Relaxed structures: Fm-3m Al(110) on Cmcm Sr2Ta2O7(010)

2 cells of Al(110) on 1 of Sr2Ta2O7(010), with [001] along [100]; the film is strained by +1.1% and −0.6% in the plane and +0.1% along its normal. The learned potential PET-MAD placed the film on the substrate, for up to three pairs of terminations. DFT then relaxed up to 6 Å on each side of the interface, with the rest of the substrate held and the rest of the film rigid, and the same atoms of each slab alone.

The interface (Al18O28Sr8Ta8), relaxed in r2SCAN+rVV10:
62
Lattice="3.9549 0 0 0 5.6893 0 0 0 51.2" pbc="T T F"
O 1.979 2.858 6.769
O 1.978 5.657 6.781
Sr 0 4.257 7.274
Ta 1.979 1.418 7.887
O 0 1.422 8.251
O 1.977 0.03 9.618
O 1.975 2.824 9.609
Ta 1.982 4.268 10.842
Sr 0.005 1.424 10.854
O 0 4.267 11.05
O 1.977 0 12.332
O 1.977 2.845 12.332
O 0 1.422 13.613
Ta 1.977 1.422 13.828
Sr 0 4.267 13.787
O 1.977 2.893 15.037
O 1.977 5.641 15.037
O 0 4.267 16.396
Ta 1.977 4.267 16.682
O 1.977 2.907 17.954
O 1.977 5.627 17.954
Sr 0 1.422 18.12
Sr 1.977 4.267 20.136
O 0 0.062 20.302
O 0 2.783 20.302
Ta 0 1.422 21.573
O 1.977 1.422 21.86
O 0 0.048 23.219
O 0 2.796 23.219
Ta 0 4.267 24.427
Sr 1.977 1.422 24.469
O 1.977 4.267 24.643
O 0 0 25.924
O 0 2.845 25.924
Ta 0 1.423 27.348
O 1.978 1.423 27.293
Sr 1.978 4.267 27.324
O 0.001 2.863 28.707
O 0.001 5.674 28.709
O 1.979 4.268 30.029
Ta 0.001 4.267 30.177
Sr 1.979 1.421 30.662
O 0.002 0.004 31.498
O 0.002 2.84 31.497
Al 0.003 2.849 33.336
Al 0.003 5.685 33.336
Al 1.981 1.422 34.575
Al 1.981 4.267 34.615
Al 0.003 0.004 36.143
Al 0.003 2.838 36.143
Al 1.981 1.421 37.546
Al 1.981 4.265 37.55
Al 0.004 2.842 39.031
Al 0.004 5.687 39.031
Al 1.98 1.417 40.465
Al 1.98 4.261 40.465
Al 0.003 2.837 41.838
Al 0.003 5.681 41.838
Al 1.98 1.408 43.303
Al 1.98 4.252 43.303
Al 0.003 2.828 44.618
Al 0.003 5.673 44.618

The strained slab of Fm-3m Al(110) alone (Al18), relaxed in r2SCAN+rVV10:
18
Lattice="3.9549 0 0 0 5.6893 0 0 0 25.6" pbc="T T F"
Al 0.01 0.004 7.153
Al 0.01 2.848 7.153
Al 1.987 1.426 8.445
Al 1.987 4.271 8.445
Al 0.01 0.005 9.922
Al 0.01 2.85 9.922
Al 1.988 1.428 11.32
Al 1.988 4.273 11.32
Al 0.01 0.008 12.796
Al 0.01 2.852 12.796
Al 1.986 1.427 14.23
Al 1.986 4.271 14.23
Al 0.01 0.002 15.603
Al 0.01 2.847 15.603
Al 1.987 1.418 17.068
Al 1.987 4.262 17.068
Al 0.009 2.838 18.382
Al 0.009 5.683 18.382
